Relaxed surfaces of VCrP (Pnma)

Miller indices refer to the conventional cell with roughly a = 6.0 Å, b = 3.3 Å, c = 7.3 Å. A slab's termination, or an adsorbate's site, needn't be the most stable one. Unless it was free, the lattice is the bulk crystal's, which may come from another functional.

A (210) slab (32 Cr, 32 P and 32 V atoms), relaxed in r2SCAN with the first 48 atoms held:
96
Lattice="7.2068 0 0 0.1528 18.1751 0 0 0 22.5071" pbc="T T F"
P 2.693 2.265 9.531
P 1.091 6.815 9.538
P 2.769 11.353 9.531
P 1.167 15.903 9.538
V 1.29 0.182 9.747
V 2.462 4.713 9.732
V 1.366 9.269 9.747
V 2.538 13.8 9.732
Cr 0.473 2.717 10.049
Cr 3.285 7.251 10.037
Cr 0.549 11.804 10.049
Cr 3.362 16.338 10.037
Cr 4.074 0.593 10.219
Cr 6.887 5.127 10.208
Cr 4.151 9.681 10.219
Cr 6.963 14.215 10.208
V 4.898 3.131 10.525
V 6.07 7.662 10.51
V 4.974 12.219 10.525
V 6.146 16.75 10.51
P 6.269 1.028 10.719
P 4.667 5.579 10.726
P 6.345 10.116 10.719
P 4.743 14.666 10.726
P 1.091 4.233 11.789
P 2.769 8.77 11.781
P 1.167 13.32 11.789
P 2.846 17.857 11.781
V 2.462 2.13 11.983
V 1.366 6.686 11.997
V 2.538 11.217 11.983
V 1.443 15.774 11.997
Cr 0.473 0.134 12.299
Cr 3.285 4.668 12.288
Cr 0.549 9.222 12.299
Cr 3.362 13.755 12.288
Cr 6.887 2.544 12.458
Cr 4.151 7.098 12.47
Cr 6.963 11.632 12.458
Cr 4.227 16.186 12.47
V 4.898 0.548 12.775
V 6.07 5.079 12.76
V 4.974 9.636 12.775
V 6.146 14.167 12.76
P 4.667 2.996 12.977
P 6.345 7.533 12.969
P 4.743 12.084 12.977
P 6.422 16.621 12.969
P 0.88 0.363 7.19
P 2.692 4.924 7.175
P 0.957 9.45 7.19
P 2.769 14.011 7.175
Cr 3.174 0.701 7.646
Cr 3.251 9.788 7.646
V 1.328 2.744 7.662
Cr 0.433 5.329 7.728
V 2.437 7.292 7.695
V 1.405 11.832 7.662
Cr 0.51 14.417 7.728
V 2.513 16.379 7.695
Cr 4.031 3.149 7.841
Cr 4.107 12.237 7.841
Cr 6.904 7.62 7.862
Cr 6.981 16.708 7.862
P 6.252 3.558 8.333
P 4.693 8.073 8.327
P 6.328 12.646 8.333
P 4.769 17.16 8.327
V 5.99 1.11 8.373
V 4.824 5.61 8.354
V 6.066 10.198 8.373
V 4.9 14.698 8.354
V 1.37 4.151 14.134
V 1.446 13.239 14.134
P 1.108 1.703 14.174
P 2.743 6.276 14.18
V 2.612 8.739 14.153
P 1.184 10.79 14.174
P 2.819 15.364 14.18
V 2.689 17.826 14.153
Cr 0.532 6.729 14.645
Cr 0.608 15.816 14.645
Cr 3.329 2.112 14.667
Cr 3.405 11.199 14.667
V 6.031 2.517 14.845
V 4.999 7.057 14.812
Cr 7.003 9.019 14.779
V 6.108 11.605 14.845
V 5.076 16.144 14.812
Cr 7.079 18.107 14.779
Cr 4.185 4.56 14.861
Cr 4.262 13.648 14.861
P 4.667 0.337 15.332
P 6.479 4.898 15.317
P 4.744 9.425 15.332
P 6.556 13.986 15.317

A (210) slab with N added as an adsorbate (32 Cr, 1 N, 32 P and 32 V atoms, net moment 0.2 μB), relaxed in r2SCAN with the first 52 atoms held:
97
Lattice="7.2068 0 0 0.1528 18.1751 0 0 0 22.5071" pbc="T T F"
P 0.88 0.363 5.94
P 2.692 4.924 5.925
P 0.957 9.45 5.94
P 2.769 14.011 5.925
Cr 3.174 0.701 6.396
V 1.328 2.744 6.412
V 2.437 7.292 6.445
Cr 3.251 9.788 6.396
V 1.405 11.832 6.412
V 2.513 16.379 6.445
Cr 0.433 5.329 6.478
Cr 0.51 14.417 6.478
Cr 4.031 3.149 6.591
Cr 6.904 7.62 6.612
Cr 4.107 12.237 6.591
Cr 6.981 16.708 6.612
V 5.99 1.11 7.123
P 6.252 3.558 7.083
V 4.824 5.61 7.104
P 4.693 8.073 7.077
V 6.066 10.198 7.123
P 6.328 12.646 7.083
V 4.9 14.698 7.104
P 4.769 17.16 7.077
P 2.693 2.265 8.281
P 1.091 6.815 8.288
P 2.769 11.353 8.281
P 1.167 15.903 8.288
V 1.29 0.182 8.497
V 2.462 4.713 8.482
V 1.366 9.269 8.497
V 2.538 13.8 8.482
Cr 0.473 2.717 8.799
Cr 3.285 7.251 8.787
Cr 0.549 11.804 8.799
Cr 3.362 16.338 8.787
Cr 4.074 0.593 8.969
Cr 6.887 5.127 8.958
Cr 4.151 9.681 8.969
Cr 6.963 14.215 8.958
V 4.898 3.131 9.275
V 6.07 7.662 9.26
V 4.974 12.219 9.275
V 6.146 16.75 9.26
P 6.269 1.028 9.469
P 4.667 5.579 9.476
P 6.345 10.116 9.469
P 4.743 14.666 9.476
P 1.091 4.233 10.539
P 2.769 8.77 10.531
P 1.167 13.32 10.539
P 2.846 17.857 10.531
V 1.4 6.671 10.75
V 1.484 15.755 10.731
V 2.479 2.129 10.761
V 2.549 11.218 10.776
Cr 0.503 0.222 11.085
Cr 3.258 4.725 11.123
Cr 0.564 9.261 11.068
Cr 3.337 13.826 11.114
Cr 6.883 2.534 11.244
Cr 6.948 11.63 11.244
Cr 4.284 16.193 11.219
Cr 4.178 7.069 11.254
V 4.882 0.559 11.453
V 6.059 5.076 11.478
V 4.933 9.662 11.466
V 6.136 14.164 11.474
P 6.41 7.555 11.647
P 6.525 16.643 11.64
P 4.628 3.013 11.68
P 4.672 12.106 11.706
V 1.386 4.176 12.883
V 2.619 8.7 12.875
P 1.185 10.719 12.894
P 2.848 15.434 12.913
V 2.713 17.86 12.889
P 1.126 1.736 12.976
P 2.745 6.288 12.985
V 1.507 13.207 13.006
Cr 3.353 2.132 13.418
Cr 0.532 6.744 13.376
Cr 0.626 15.808 13.383
V 5.019 7.052 13.5
Cr 6.978 9.01 13.537
Cr 3.368 11.221 13.492
V 6.089 11.593 13.541
V 5.114 16.164 13.48
Cr 7.106 18.109 13.499
V 6.015 2.545 13.562
Cr 4.194 4.567 13.629
Cr 4.211 13.658 13.587
P 4.697 0.346 14.036
P 6.482 4.923 14.043
P 4.713 9.416 14.032
P 6.512 14.007 14.018
N 2.806 12.763 14.289

A (210) slab (32 Cr, 32 P and 32 V atoms, net moment 0.1 μB), relaxed in r2SCAN with the first 52 atoms held:
96
Lattice="7.2068 0 0 0.1528 18.1751 0 0 0 22.5071" pbc="T T F"
P 0.88 0.363 5.94
P 2.692 4.924 5.925
P 0.957 9.45 5.94
P 2.769 14.011 5.925
Cr 3.174 0.701 6.396
V 1.328 2.744 6.412
V 2.437 7.292 6.445
Cr 3.251 9.788 6.396
V 1.405 11.832 6.412
V 2.513 16.379 6.445
Cr 0.433 5.329 6.478
Cr 0.51 14.417 6.478
Cr 4.031 3.149 6.591
Cr 6.904 7.62 6.612
Cr 4.107 12.237 6.591
Cr 6.981 16.708 6.612
V 5.99 1.11 7.123
P 6.252 3.558 7.083
V 4.824 5.61 7.104
P 4.693 8.073 7.077
V 6.066 10.198 7.123
P 6.328 12.646 7.083
V 4.9 14.698 7.104
P 4.769 17.16 7.077
P 2.693 2.265 8.281
P 1.091 6.815 8.288
P 2.769 11.353 8.281
P 1.167 15.903 8.288
V 1.29 0.182 8.497
V 2.462 4.713 8.482
V 1.366 9.269 8.497
V 2.538 13.8 8.482
Cr 0.473 2.717 8.799
Cr 3.285 7.251 8.787
Cr 0.549 11.804 8.799
Cr 3.362 16.338 8.787
Cr 4.074 0.593 8.969
Cr 6.887 5.127 8.958
Cr 4.151 9.681 8.969
Cr 6.963 14.215 8.958
V 4.898 3.131 9.275
V 6.07 7.662 9.26
V 4.974 12.219 9.275
V 6.146 16.75 9.26
P 6.269 1.028 9.469
P 4.667 5.579 9.476
P 6.345 10.116 9.469
P 4.743 14.666 9.476
P 1.091 4.233 10.539
P 2.769 8.77 10.531
P 1.167 13.32 10.539
P 2.846 17.857 10.531
V 1.407 6.674 10.748
V 1.486 15.76 10.75
V 2.477 2.129 10.761
V 2.555 11.216 10.759
Cr 0.498 0.214 11.084
Cr 3.257 4.728 11.127
Cr 0.574 9.3 11.085
Cr 3.334 13.807 11.127
Cr 6.884 2.535 11.245
Cr 6.962 11.617 11.246
Cr 4.271 16.167 11.248
Cr 4.191 7.078 11.252
V 4.876 0.557 11.458
V 6.06 5.08 11.478
V 4.951 9.645 11.457
V 6.135 14.167 11.478
P 6.43 7.559 11.642
P 6.51 16.645 11.644
P 4.628 3.015 11.679
P 4.707 12.1 11.681
V 1.392 4.182 12.883
V 2.631 8.753 12.892
V 1.465 13.267 12.883
V 2.711 17.851 12.895
P 1.133 1.737 12.969
P 2.751 6.31 12.98
P 1.212 10.819 12.97
P 2.83 15.397 12.974
Cr 3.353 2.144 13.421
Cr 0.536 6.76 13.389
Cr 3.43 11.23 13.424
Cr 0.616 15.846 13.391
V 5.03 7.083 13.495
Cr 7.016 9.043 13.499
V 5.112 16.172 13.499
Cr 7.1 18.128 13.501
V 6.015 2.552 13.562
Cr 4.198 4.584 13.627
V 6.088 11.637 13.568
Cr 4.276 13.669 13.628
P 4.691 0.357 14.043
P 6.486 4.933 14.042
P 4.758 9.439 14.044
P 6.564 14.02 14.044
